Relaxed surfaces of HfTaV4 (P4/mmm)

Miller indices refer to the conventional cell with roughly a = 3.2 Å, c = 9.4 Å. A slab's termination, or an adsorbate's site, needn't be the most stable one. Unless it was free, the lattice is the bulk crystal's, which may come from another functional.

A (110) slab (4 Hf, 4 Ta and 16 V atoms), relaxed in RPBE:
24
Lattice="4.4591 0 0 0 9.7258 0 0 0 21.6887" pbc="T T F"
Hf 0 0 7.437
Ta 2.23 4.863 7.618
V 2.23 1.922 7.675
V 0 3.201 7.651
V 0 6.525 7.651
V 2.23 7.804 7.675
V 0 1.831 9.598
V 0 7.895 9.598
Hf 2.23 0 9.702
V 2.23 3.183 9.73
Ta 0 4.863 9.745
V 2.23 6.543 9.73
Ta 2.23 4.863 11.944
Hf 0 0 11.987
V 0 3.183 11.959
V 0 6.543 11.959
V 2.23 1.831 12.091
V 2.23 7.895 12.091
V 0 1.922 14.014
V 2.23 3.201 14.038
V 2.23 6.525 14.038
V 0 7.804 14.014
Ta 0 4.863 14.071
Hf 2.23 0 14.252

A (110) slab with CO added as an adsorbate (1 C, 8 Hf, 1 O, 8 Ta and 32 V atoms), relaxed in RPBE with the first 24 atoms held:
50
Lattice="8.9183 0 0 0 9.7258 0 0 0 21.6887" pbc="T T F"
Hf 0 0 6.187
Hf 4.459 0 6.187
V 2.23 1.922 6.425
V 6.689 1.922 6.425
V 0 3.201 6.401
V 4.459 3.201 6.401
Ta 2.23 4.863 6.368
Ta 6.689 4.863 6.368
V 0 6.525 6.401
V 4.459 6.525 6.401
V 2.23 7.804 6.425
V 6.689 7.804 6.425
V 0 1.831 8.348
V 4.459 1.831 8.348
V 0 7.895 8.348
V 4.459 7.895 8.348
Hf 2.23 0 8.452
Hf 6.689 0 8.452
V 2.23 3.183 8.48
V 6.689 3.183 8.48
Ta 0 4.863 8.495
Ta 4.459 4.863 8.495
V 2.23 6.543 8.48
V 6.689 6.543 8.48
V 4.455 3.185 10.684
V 8.913 3.18 10.672
Ta 2.233 4.859 10.676
Ta 6.687 4.861 10.681
V 0.007 6.54 10.66
V 4.466 6.532 10.684
Hf 4.44 9.714 10.737
Hf 0.02 0.019 10.844
V 6.661 1.833 10.842
V 2.234 7.865 10.822
V 6.694 7.889 10.85
V 2.229 1.85 10.877
V 4.439 1.905 12.734
V 6.648 3.221 12.784
V 2.298 3.264 12.78
Ta 8.911 4.85 12.782
Ta 4.464 4.857 12.817
V 2.274 6.502 12.786
V 6.636 6.486 12.784
V 0.049 7.753 12.822
V 4.477 7.775 12.758
V 8.849 2.004 12.922
Hf 2.244 9.697 13.149
Hf 6.639 9.703 13.054
C 8.856 9.649 13.481
O 0.705 0.836 14.323

A (110) slab with CO added as an adsorbate (1 C, 8 Hf, 1 O, 8 Ta and 32 V atoms), relaxed in RPBE with the first 24 atoms held:
50
Lattice="8.9183 0 0 0 9.7258 0 0 0 21.6887" pbc="T T F"
Hf 0 0 6.187
Hf 4.459 0 6.187
V 2.23 1.922 6.425
V 6.689 1.922 6.425
V 0 3.201 6.401
V 4.459 3.201 6.401
Ta 2.23 4.863 6.368
Ta 6.689 4.863 6.368
V 0 6.525 6.401
V 4.459 6.525 6.401
V 2.23 7.804 6.425
V 6.689 7.804 6.425
V 0 1.831 8.348
V 4.459 1.831 8.348
V 0 7.895 8.348
V 4.459 7.895 8.348
Hf 2.23 0 8.452
Hf 6.689 0 8.452
V 2.23 3.183 8.48
V 6.689 3.183 8.48
Ta 0 4.863 8.495
Ta 4.459 4.863 8.495
V 2.23 6.543 8.48
V 6.689 6.543 8.48
Hf 8.886 0 10.724
V 0.01 3.2 10.683
V 4.459 3.169 10.685
Ta 2.247 4.863 10.67
Ta 6.7 4.863 10.68
V 0.01 6.526 10.683
V 4.459 6.557 10.685
V 2.21 1.833 10.829
V 6.681 1.88 10.836
V 6.681 7.845 10.836
V 2.21 7.893 10.829
Hf 4.478 0 10.862
V 8.906 1.961 12.735
V 8.906 7.764 12.735
V 2.236 3.234 12.78
V 6.765 3.248 12.785
Ta 0.039 4.863 12.82
Ta 4.482 4.863 12.799
V 2.236 6.492 12.78
V 6.765 6.478 12.785
V 4.388 2.01 12.906
V 4.388 7.716 12.906
Hf 2.117 0 13.043
Hf 6.743 0 13.081
C 4.265 0 13.437
O 5.225 0 14.452
